Relaxed structures from a DFT study of one Y atom on free-standing graphene with a 21.8° tilt boundary of pentagons and heptagons

They can include metastable forms and reference structures, such as a clean host or a free molecule. Learned potentials proposed many of the starting structures, and made any amorphous part.

A slab (C96Y, net moment 1 μB), relaxed in r2SCAN+rVV10:
97
Lattice="13.051 0 0 0 19.346 0 0 0 14" pbc="T T F"
C 10.253 18.24 5.865
C 11.627 18.633 5.944
C 9.411 19.341 6.119
C 11.624 0.703 6.244
C 9.772 16.973 6.189
C 12.614 17.632 6.241
C 1.506 0.005 6.322
C 2.887 0.003 6.301
C 8.004 -0.001 6.289
C 5.086 0.728 6.342
C 3.741 1.111 6.329
C 10.265 1.088 6.297
C 8.357 16.834 6.33
C 0.948 17.968 6.349
C 7.459 17.967 6.315
C 3.738 18.24 6.322
C 5.083 18.621 6.332
C 0.951 1.391 6.384
C 7.472 1.367 6.423
C 6.072 1.706 6.433
C 12.621 1.712 6.404
C 3.256 2.383 6.426
C 10.73 15.938 6.361
C 12.134 16.265 6.36
C 1.841 16.827 6.43
C 3.25 16.968 6.409
C 6.065 17.635 6.372
C 9.778 2.363 6.498
C 1.846 2.526 6.455
C 8.37 2.506 6.509
C 5.604 3.081 6.516
C 12.138 3.068 6.537
C 4.211 3.411 6.519
C 10.262 14.617 6.535
C 6.519 15.189 6.52
C 13.048 15.188 6.518
C 1.381 15.482 6.514
C 7.905 15.486 6.474
C 4.205 15.935 6.482
C 5.597 16.261 6.452
C 10.735 3.393 6.583
C 1.384 3.866 6.564
C 7.91 3.855 6.603
C 0 4.152 6.607
C 6.524 4.154 6.602
C 3.739 4.738 6.616
C 2.322 4.939 6.632
C 4.672 13.541 6.641
C 11.197 13.547 6.634
C 6.057 13.837 6.614
C 12.582 13.838 6.62
C 2.317 14.409 6.594
C 8.84 14.415 6.553
C 3.735 14.609 6.578
C 10.266 4.721 6.673
C 8.845 4.925 6.679
C 6.061 5.507 6.675
C 12.584 5.506 6.694
C 4.676 5.805 6.682
C 11.201 5.797 6.72
C 1.847 6.261 6.721
C 8.372 6.256 6.744
C 0.45 6.585 6.74
C 6.979 6.585 6.739
C 4.216 7.153 6.748
C 6.502 11.386 6.748
C 9.326 12.054 6.742
C 4.214 12.194 6.72
C 10.74 12.198 6.721
C 0.449 12.76 6.698
C 6.975 12.76 6.68
C 1.843 13.085 6.685
C 8.37 13.089 6.664
C 10.742 7.147 6.776
C 2.802 7.296 6.777
C 9.327 7.292 6.798
C 6.503 7.96 6.779
C 13.028 7.959 6.789
C 5.11 8.287 6.774
C 11.635 8.283 6.792
C 2.315 8.569 6.84
C 8.842 8.566 6.845
C 0.963 8.954 6.831
C 7.49 8.954 6.825
C 3.167 9.674 6.842
C 4.554 9.674 6.798
C 9.694 9.674 6.845
C 11.079 9.674 6.809
C 0.962 10.393 6.822
C 7.489 10.394 6.809
C 2.314 10.78 6.827
C 8.842 10.782 6.82
C 5.108 11.06 6.755
C 11.633 11.063 6.765
C 13.027 11.387 6.764
C 2.8 12.051 6.751
Y 10.844 18.466 8.135

A slab (C96Y, net moment 1 μB), relaxed in r2SCAN+rVV10:
97
Lattice="13.051 0 0 0 19.346 0 0 0 14" pbc="T T F"
C 11.627 0.705 5.945
C 10.253 1.098 5.865
C 9.41 19.342 6.113
C 12.614 1.705 6.243
C 9.772 2.365 6.192
C 11.623 18.634 6.238
C 5.082 0.717 6.331
C 3.738 1.097 6.323
C 7.459 1.37 6.314
C 8.357 2.503 6.331
C 3.741 18.226 6.325
C 10.264 18.249 6.287
C 5.085 18.609 6.339
C 1.505 19.332 6.321
C 2.887 19.334 6.3
C 8.004 19.338 6.284
C 0.947 1.369 6.35
C 6.065 1.702 6.372
C 3.25 2.369 6.411
C 1.841 2.51 6.432
C 12.134 3.072 6.363
C 10.73 3.399 6.364
C 1.846 16.811 6.448
C 3.255 16.954 6.419
C 6.071 17.631 6.426
C 12.621 17.625 6.396
C 0.95 17.946 6.379
C 7.471 17.97 6.415
C 5.597 3.076 6.453
C 4.205 3.402 6.483
C 1.381 3.855 6.515
C 7.905 3.851 6.476
C 6.519 4.147 6.521
C 13.048 4.15 6.519
C 10.261 4.72 6.536
C 4.211 15.925 6.509
C 5.604 16.256 6.505
C 12.137 16.268 6.525
C 8.37 16.831 6.497
C 9.778 16.973 6.486
C 3.735 4.728 6.578
C 2.317 4.928 6.594
C 8.84 4.922 6.554
C 6.057 5.5 6.614
C 12.582 5.5 6.619
C 4.672 5.796 6.64
C 11.197 5.79 6.633
C 2.321 14.398 6.62
C 3.739 14.599 6.603
C 0 15.184 6.595
C 6.524 15.183 6.59
C 1.384 15.471 6.553
C 7.91 15.481 6.59
C 10.734 15.943 6.57
C 8.369 6.248 6.662
C 1.843 6.252 6.682
C 0.448 6.577 6.695
C 6.975 6.577 6.678
C 4.214 7.143 6.716
C 10.74 7.139 6.717
C 2.799 7.286 6.747
C 9.325 7.283 6.738
C 6.502 7.951 6.743
C 5.108 8.277 6.749
C 4.216 12.184 6.735
C 0.45 12.752 6.727
C 6.978 12.752 6.725
C 1.846 13.076 6.707
C 8.372 13.081 6.73
C 4.676 13.532 6.669
C 11.201 13.54 6.706
C 6.06 13.829 6.661
C 12.584 13.831 6.68
C 8.845 14.411 6.664
C 10.265 14.615 6.659
C 13.027 7.95 6.758
C 11.633 8.274 6.759
C 2.314 8.558 6.819
C 8.842 8.555 6.812
C 0.961 8.944 6.814
C 7.489 8.943 6.801
C 3.167 9.663 6.831
C 4.554 9.663 6.788
C 9.694 9.663 6.834
C 11.079 9.663 6.799
C 0.963 10.383 6.819
C 7.49 10.383 6.813
C 2.315 10.768 6.827
C 8.842 10.77 6.831
C 5.11 11.05 6.762
C 11.635 11.053 6.779
C 6.503 11.377 6.767
C 13.027 11.378 6.776
C 2.802 12.041 6.763
C 9.327 12.044 6.783
C 10.742 12.19 6.761
Y 10.838 0.857 8.135

A slab (C96Y, net moment 1 μB), relaxed in r2SCAN+rVV10:
97
Lattice="13.051 0 0 0 19.346 0 0 0 14" pbc="T T F"
C 11.609 0.724 6.046
C 11.609 18.622 6.045
C 1.515 0 6.103
C 2.908 0 6.125
C 9.401 0 6.117
C 10.243 1.106 6.111
C 12.606 1.729 6.12
C 12.606 17.617 6.12
C 10.243 18.239 6.11
C 8.008 0 6.195
C 5.093 0.726 6.188
C 3.749 1.108 6.158
C 0.953 1.396 6.161
C 7.468 1.381 6.236
C 6.075 1.713 6.243
C 3.26 2.387 6.224
C 9.772 2.377 6.205
C 1.86 2.542 6.237
C 12.127 3.098 6.239
C 12.127 16.247 6.238
C 1.86 16.803 6.236
C 3.26 16.958 6.224
C 9.772 16.968 6.204
C 6.075 17.633 6.242
C 0.953 17.95 6.161
C 7.468 17.964 6.235
C 3.749 18.237 6.157
C 5.093 18.62 6.188
C 8.361 2.518 6.255
C 5.606 3.088 6.29
C 4.213 3.419 6.292
C 10.733 3.416 6.261
C 1.39 3.874 6.3
C 7.907 3.867 6.323
C 6.523 4.162 6.341
C 13.049 4.168 6.311
C 10.266 4.739 6.347
C 10.266 14.607 6.346
C 6.523 15.183 6.34
C 13.049 15.177 6.31
C 1.39 15.471 6.299
C 7.907 15.479 6.321
C 4.214 15.927 6.292
C 10.733 15.93 6.259
C 5.606 16.257 6.289
C 8.361 16.828 6.254
C 3.741 4.743 6.359
C 2.325 4.946 6.361
C 8.843 4.938 6.368
C 6.061 5.516 6.4
C 12.586 5.516 6.382
C 4.679 5.811 6.411
C 11.202 5.808 6.397
C 1.848 6.268 6.43
C 8.372 6.263 6.434
C 0.455 6.594 6.436
C 6.978 6.592 6.446
C 0.455 12.751 6.435
C 6.978 12.754 6.444
C 1.848 13.077 6.429
C 8.372 13.082 6.432
C 4.679 13.534 6.41
C 11.202 13.538 6.396
C 6.061 13.829 6.398
C 12.586 13.83 6.38
C 2.325 14.399 6.361
C 8.843 14.407 6.366
C 3.741 14.602 6.358
C 4.219 7.157 6.466
C 10.745 7.156 6.457
C 2.805 7.3 6.484
C 9.33 7.298 6.48
C 6.505 7.963 6.489
C 13.032 7.962 6.483
C 5.113 8.289 6.491
C 11.638 8.288 6.482
C 2.319 8.569 6.542
C 8.846 8.568 6.536
C 0.967 8.955 6.53
C 7.492 8.956 6.529
C 4.558 9.673 6.518
C 9.698 9.673 6.544
C 11.084 9.673 6.509
C 0.967 10.39 6.529
C 7.492 10.389 6.529
C 2.319 10.776 6.541
C 8.846 10.777 6.536
C 5.113 11.057 6.49
C 11.638 11.058 6.481
C 6.505 11.383 6.488
C 13.032 11.383 6.482
C 2.805 12.045 6.483
C 9.33 12.047 6.479
C 4.219 12.188 6.465
C 10.745 12.19 6.456
C 3.172 9.673 6.553
Y 12.933 -0.001 7.955

A slab (C96Y, net moment 1 μB), relaxed in r2SCAN+rVV10:
97
Lattice="13.051 0 0 0 19.346 0 0 0 14" pbc="T T F"
Y 4.277 18.472 5.865
C 2.273 8.576 7.13
C 8.796 8.579 7.138
C 7.444 8.964 7.148
C 3.124 9.685 7.13
C 9.649 9.684 7.135
C 1.803 6.265 7.238
C 0.409 6.594 7.243
C 6.932 6.595 7.245
C 4.173 7.157 7.206
C 10.697 7.163 7.236
C 2.758 7.302 7.181
C 9.283 7.306 7.206
C 6.458 7.968 7.193
C 12.985 7.97 7.2
C 5.065 8.293 7.189
C 11.592 8.297 7.207
C 0.92 8.964 7.151
C 4.51 9.684 7.17
C 11.036 9.684 7.182
C 0.919 10.404 7.168
C 7.443 10.403 7.157
C 2.272 10.792 7.157
C 8.796 10.79 7.152
C 5.063 11.073 7.217
C 11.59 11.07 7.227
C 6.457 11.397 7.219
C 12.984 11.397 7.233
C 2.756 12.064 7.24
C 9.281 12.061 7.233
C 3.696 4.731 7.315
C 2.276 4.935 7.309
C 6.014 5.516 7.295
C 12.542 5.517 7.313
C 4.631 5.806 7.265
C 11.157 5.815 7.306
C 8.328 6.271 7.266
C 4.17 12.209 7.264
C 10.696 12.204 7.266
C 0.406 12.77 7.306
C 6.93 12.77 7.29
C 1.8 13.099 7.322
C 8.325 13.096 7.305
C 4.165 3.403 7.41
C 1.34 3.865 7.388
C 7.866 3.876 7.433
C 6.481 4.162 7.386
C 13.005 4.164 7.39
C 10.22 4.748 7.378
C 8.803 4.949 7.36
C 4.627 13.558 7.355
C 11.154 13.552 7.35
C 6.012 13.848 7.372
C 12.539 13.847 7.377
C 2.27 14.425 7.438
C 8.799 14.419 7.402
C 10.216 14.619 7.418
C 3.208 2.373 7.497
C 1.801 2.516 7.487
C 8.327 2.536 7.547
C 5.568 3.078 7.458
C 12.086 3.091 7.483
C 10.693 3.422 7.481
C 3.692 14.627 7.457
C 6.479 15.198 7.478
C 13 15.2 7.476
C 1.335 15.496 7.521
C 7.862 15.492 7.485
C 10.686 15.945 7.521
C 12.079 16.271 7.549
C 0.902 1.377 7.577
C 7.432 1.401 7.619
C 6.052 1.722 7.596
C 12.553 1.716 7.569
C 9.737 2.393 7.579
C 4.16 15.948 7.636
C 5.564 16.275 7.638
C 8.323 16.837 7.574
C 9.731 16.978 7.598
C 12.546 17.645 7.632
C 1.434 0.009 7.711
C 7.987 0.015 7.685
C 9.368 0.014 7.712
C 11.567 0.738 7.666
C 3.695 1.098 7.701
C 10.222 1.121 7.682
C 1.788 16.844 7.668
C 0.889 17.977 7.686
C 7.429 17.978 7.655
C 10.219 18.25 7.691
C 11.564 18.631 7.678
C 5.054 0.713 7.755
C 3.202 16.982 7.81
C 6.044 17.642 7.76
C 2.841 0.005 7.881
C 3.683 18.25 8.135
C 5.057 18.643 8.057

A slab (C96), relaxed in r2SCAN+rVV10:
96
Lattice="13.051 0 0 0 19.346 0 0 0 14" pbc="T T F"
C 9.415 0 6.949
C 11.62 0.718 6.946
C 10.267 1.105 6.936
C 9.781 2.375 6.942
C 1.503 0 6.981
C 2.89 0 6.986
C 8.028 0 6.966
C 5.095 0.718 6.976
C 3.741 1.105 6.973
C 0.949 1.385 6.964
C 7.474 1.385 6.961
C 6.081 1.711 6.965
C 12.606 1.711 6.953
C 3.256 2.375 6.962
C 1.842 2.518 6.961
C 8.367 2.518 6.952
C 5.607 3.084 6.962
C 12.132 3.084 6.953
C 4.213 3.411 6.961
C 10.738 3.411 6.951
C 1.382 3.866 6.963
C 7.908 3.866 6.961
C -0.001 4.16 6.963
C 6.524 4.16 6.965
C 3.74 4.736 6.969
C 10.266 4.736 6.966
C 2.318 4.938 6.971
C 8.844 4.938 6.969
C 6.06 5.514 6.978
C 12.585 5.514 6.978
C 4.676 5.807 6.982
C 11.202 5.807 6.981
C 1.846 6.263 6.989
C 8.371 6.263 6.987
C 0.452 6.59 6.994
C 6.978 6.59 6.992
C 4.217 7.155 7.002
C 10.743 7.155 7.001
C 2.803 7.298 7.006
C 9.328 7.298 7.003
C 6.503 7.963 7.013
C 13.029 7.963 7.016
C 5.11 8.288 7.018
C 11.636 8.288 7.019
C 2.317 8.569 7.029
C 8.843 8.569 7.023
C 0.964 8.955 7.035
C 7.489 8.955 7.029
C 3.169 9.673 7.045
C 4.556 9.673 7.039
C 9.694 9.673 7.039
C 11.081 9.673 7.039
C 7.489 10.391 7.047
C 8.844 14.409 7.049
C 3.74 14.611 7.049
C 10.266 14.611 7.046
C -0.001 15.187 7.039
C 6.524 15.187 7.041
C 1.382 15.48 7.038
C 7.908 15.48 7.035
C 4.213 15.936 7.034
C 10.738 15.936 7.024
C 5.607 16.263 7.028
C 12.132 16.263 7.019
C 1.842 16.828 7.019
C 8.367 16.828 7.01
C 3.256 16.971 7.02
C 9.781 16.971 7.001
C 6.081 17.636 7.006
C 12.606 17.636 6.994
C 0.949 17.962 6.998
C 7.474 17.962 6.994
C 3.741 18.242 7.002
C 10.267 18.241 6.967
C 5.095 18.628 6.995
C 11.62 18.628 6.965
C 0.964 10.391 7.053
C 2.317 10.778 7.059
C 8.843 10.778 7.052
C 5.11 11.058 7.051
C 11.636 11.058 7.052
C 6.503 11.384 7.053
C 13.029 11.384 7.057
C 2.803 12.048 7.064
C 9.328 12.048 7.061
C 4.217 12.191 7.059
C 10.743 12.191 7.059
C 0.452 12.757 7.061
C 6.978 12.757 7.058
C 1.846 13.084 7.062
C 8.371 13.084 7.06
C 4.676 13.54 7.056
C 11.202 13.54 7.056
C 6.06 13.833 7.053
C 12.585 13.833 7.054
C 2.318 14.409 7.052
